Relaxed surfaces of Mn3Ir (P63/mmc)

Miller indices refer to the conventional cell with roughly a = 5.5 Å, c = 4.3 Å. A slab's termination, or an adsorbate's site, needn't be the most stable one. Unless it was free, the lattice is the bulk crystal's, which may come from another functional.

A (0001) slab with H added as an adsorbate (HIr12Mn36, net moment 51.4 μB), relaxed in r2SCAN with the first 24 atoms held:
49
Lattice="8.0319 4.7275 0 -0.1579 9.455 0 0 0 20.9503" pbc="T T F"
Mn 2.585 3.128 5.846
Mn 1.207 5.469 5.846
Mn 6.615 5.469 5.846
Mn 5.21 7.856 5.846
Mn 3.832 10.197 5.846
Mn 7.834 12.583 5.846
Mn 1.298 0.764 5.961
Ir 5.328 3.136 6.037
Mn 3.923 5.491 5.961
Ir 2.545 7.863 6.037
Ir 7.953 7.863 6.037
Mn 6.547 10.219 5.961
Mn 0.003 1.614 8.135
Ir 2.732 1.608 8.08
Mn 4.037 3.946 8.135
Ir -0.051 6.335 8.08
Mn 2.627 6.342 8.135
Ir 5.356 6.335 8.08
Mn 1.255 8.674 8.135
Mn 6.662 8.674 8.135
Mn 5.252 11.069 8.135
Mn 1.279 3.936 8.152
Mn 6.687 3.936 8.152
Mn 3.904 8.663 8.152
Mn 1.328 0.782 10.288
Mn 2.607 3.099 10.333
Mn 1.209 5.504 10.307
Mn 3.965 5.513 10.303
Mn 6.61 5.501 10.302
Mn 5.241 7.841 10.307
Mn 3.817 10.23 10.333
Mn 6.586 10.245 10.303
Mn 7.86 12.564 10.302
Ir 5.296 3.117 10.364
Ir 2.515 7.836 10.368
Ir 7.914 7.851 10.368
Ir -0.069 6.328 12.402
Ir 5.341 6.323 12.402
Ir 2.714 1.598 12.488
Mn 1.325 3.98 12.492
Mn 6.749 3.972 12.479
Mn 3.965 8.682 12.492
Mn 0.063 1.602 12.564
Mn 4.067 4.002 12.613
Mn 2.672 6.327 12.604
Mn 1.274 8.733 12.564
Mn 6.671 8.72 12.604
Mn 5.315 11.068 12.613
H 3.838 2.259 13.611

A (0001) slab with H added as an adsorbate (HIr12Mn36, net moment 51.1 μB), relaxed in r2SCAN with the first 24 atoms held:
49
Lattice="8.0319 4.7275 0 -0.1579 9.455 0 0 0 20.9503" pbc="T T F"
Mn 2.585 3.128 5.846
Mn 1.207 5.469 5.846
Mn 6.615 5.469 5.846
Mn 5.21 7.856 5.846
Mn 3.832 10.197 5.846
Mn 7.834 12.583 5.846
Mn 1.298 0.764 5.961
Ir 5.328 3.136 6.037
Mn 3.923 5.491 5.961
Ir 2.545 7.863 6.037
Ir 7.953 7.863 6.037
Mn 6.547 10.219 5.961
Mn 0.003 1.614 8.135
Ir 2.732 1.608 8.08
Mn 4.037 3.946 8.135
Ir -0.051 6.335 8.08
Mn 2.627 6.342 8.135
Ir 5.356 6.335 8.08
Mn 1.255 8.674 8.135
Mn 6.662 8.674 8.135
Mn 5.252 11.069 8.135
Mn 1.279 3.936 8.152
Mn 6.687 3.936 8.152
Mn 3.904 8.663 8.152
Mn 1.341 0.79 10.285
Mn 2.625 3.117 10.306
Mn 1.212 5.506 10.309
Mn 3.958 5.522 10.297
Mn 6.611 5.504 10.306
Mn 5.244 7.842 10.309
Mn 3.841 10.237 10.306
Mn 6.591 10.235 10.297
Mn 7.864 12.564 10.306
Ir 5.306 3.123 10.385
Ir 2.506 7.848 10.39
Ir 7.92 7.836 10.39
Ir 2.728 1.606 12.386
Ir -0.081 6.296 12.395
Ir 5.308 6.328 12.395
Mn 1.321 3.959 12.49
Mn 6.72 3.955 12.518
Mn 3.945 8.688 12.49
Mn 0.037 1.583 12.573
Mn 4.034 3.991 12.606
Mn 2.643 6.327 12.622
Mn 1.244 8.719 12.573
Mn 6.657 8.695 12.622
Mn 5.289 11.045 12.606
H 0.1 0.059 13.563

A (0001) slab with H added as an adsorbate (HIr12Mn36, net moment 51.3 μB), relaxed in r2SCAN with the first 24 atoms held:
49
Lattice="8.0319 4.7275 0 -0.1579 9.455 0 0 0 20.9503" pbc="T T F"
Mn 2.585 3.128 5.846
Mn 1.207 5.469 5.846
Mn 6.615 5.469 5.846
Mn 5.21 7.856 5.846
Mn 3.832 10.197 5.846
Mn 7.834 12.583 5.846
Mn 1.298 0.764 5.961
Ir 5.328 3.136 6.037
Mn 3.923 5.491 5.961
Ir 2.545 7.863 6.037
Ir 7.953 7.863 6.037
Mn 6.547 10.219 5.961
Mn 0.003 1.614 8.135
Ir 2.732 1.608 8.08
Mn 4.037 3.946 8.135
Ir -0.051 6.335 8.08
Mn 2.627 6.342 8.135
Ir 5.356 6.335 8.08
Mn 1.255 8.674 8.135
Mn 6.662 8.674 8.135
Mn 5.252 11.069 8.135
Mn 1.279 3.936 8.152
Mn 6.687 3.936 8.152
Mn 3.904 8.663 8.152
Mn 2.61 3.106 10.321
Mn 1.216 5.508 10.306
Mn 3.971 5.514 10.301
Mn 6.615 5.502 10.305
Mn 5.244 7.841 10.316
Mn 1.18 10.233 10.287
Mn 3.826 10.232 10.317
Mn 6.594 10.242 10.296
Mn 7.865 12.564 10.307
Ir 2.519 7.846 10.381
Ir 7.922 7.85 10.368
Ir 5.134 12.568 10.374
Ir -0.059 6.317 12.406
Ir 5.351 6.322 12.408
Mn 1.348 3.964 12.492
Mn 6.743 3.97 12.48
Mn 3.972 8.688 12.5
Ir 2.574 11.035 12.466
Mn 0.075 1.602 12.566
Mn 4.061 3.988 12.611
Mn 2.683 6.325 12.595
Mn 1.254 8.701 12.6
Mn 6.688 8.71 12.604
Mn 5.329 11.061 12.602
H 3.674 10.589 13.662

A (0001) slab with CO added as an adsorbate (CIr12Mn36O, net moment 50 μB), relaxed in r2SCAN with the first 24 atoms held:
50
Lattice="8.0319 4.7275 0 -0.1579 9.455 0 0 0 20.9503" pbc="T T F"
Mn 2.585 3.128 5.846
Mn 1.207 5.469 5.846
Mn 6.615 5.469 5.846
Mn 5.21 7.856 5.846
Mn 3.832 10.197 5.846
Mn 7.834 12.583 5.846
Mn 1.298 0.764 5.961
Ir 5.328 3.136 6.037
Mn 3.923 5.491 5.961
Ir 2.545 7.863 6.037
Ir 7.953 7.863 6.037
Mn 6.547 10.219 5.961
Mn 0.003 1.614 8.135
Ir 2.732 1.608 8.08
Mn 4.037 3.946 8.135
Ir -0.051 6.335 8.08
Mn 2.627 6.342 8.135
Ir 5.356 6.335 8.08
Mn 1.255 8.674 8.135
Mn 6.662 8.674 8.135
Mn 5.252 11.069 8.135
Mn 1.279 3.936 8.152
Mn 6.687 3.936 8.152
Mn 3.904 8.663 8.152
Mn 1.343 0.805 10.328
Mn 2.6 3.119 10.305
Mn 1.204 5.508 10.309
Mn 3.953 5.516 10.297
Mn 6.604 5.503 10.311
Mn 5.242 7.836 10.301
Mn 3.834 10.208 10.3
Mn 6.594 10.243 10.294
Mn 7.864 12.57 10.307
Ir 2.51 7.845 10.375
Ir 7.919 7.841 10.386
Ir 5.121 12.557 10.364
Ir -0.076 6.335 12.405
Ir 5.287 6.329 12.4
Mn 1.309 3.974 12.494
Mn 3.963 8.655 12.483
Ir 2.65 11.096 12.47
Mn 6.549 13.386 12.464
Mn 4.029 3.982 12.59
Mn 2.63 6.321 12.62
Mn 7.921 6.31 12.633
Mn 1.258 8.728 12.584
Mn 6.661 8.73 12.585
Mn 5.299 11.051 12.614
C 1.363 10.33 13.783
O 0.823 1.464 14.615

A (0001) slab with CO added as an adsorbate (CIr12Mn36O, net moment 50.8 μB), relaxed in r2SCAN with the first 24 atoms held:
50
Lattice="8.0319 4.7275 0 -0.1579 9.455 0 0 0 20.9503" pbc="T T F"
Mn 2.585 3.128 5.846
Mn 1.207 5.469 5.846
Mn 6.615 5.469 5.846
Mn 5.21 7.856 5.846
Mn 3.832 10.197 5.846
Mn 7.834 12.583 5.846
Mn 1.298 0.764 5.961
Ir 5.328 3.136 6.037
Mn 3.923 5.491 5.961
Ir 2.545 7.863 6.037
Ir 7.953 7.863 6.037
Mn 6.547 10.219 5.961
Mn 0.003 1.614 8.135
Ir 2.732 1.608 8.08
Mn 4.037 3.946 8.135
Ir -0.051 6.335 8.08
Mn 2.627 6.342 8.135
Ir 5.356 6.335 8.08
Mn 1.255 8.674 8.135
Mn 6.662 8.674 8.135
Mn 5.252 11.069 8.135
Mn 1.279 3.936 8.152
Mn 6.687 3.936 8.152
Mn 3.904 8.663 8.152
Mn 2.616 3.112 10.306
Mn 1.19 5.503 10.33
Mn 3.961 5.517 10.296
Mn 6.616 5.504 10.305
Mn 5.233 7.839 10.3
Mn 1.181 10.239 10.296
Mn 3.829 10.224 10.301
Mn 6.605 10.253 10.306
Mn 7.856 12.552 10.329
Ir 5.299 3.12 10.369
Ir 2.498 7.835 10.376
Ir 7.925 7.845 10.369
Ir 2.722 1.605 12.402
Ir 5.35 6.328 12.402
Mn 1.357 3.951 12.491
Mn 6.738 3.996 12.489
Mn 3.952 8.69 12.472
Mn 0.056 1.606 12.59
Mn 4.057 3.996 12.591
Ir -0.034 6.347 12.619
Mn 2.696 6.332 12.607
Mn 1.28 8.738 12.606
Mn 6.667 8.703 12.568
Mn 5.279 11.059 12.569
C -0.037 6.343 14.476
O -0.054 6.332 15.631
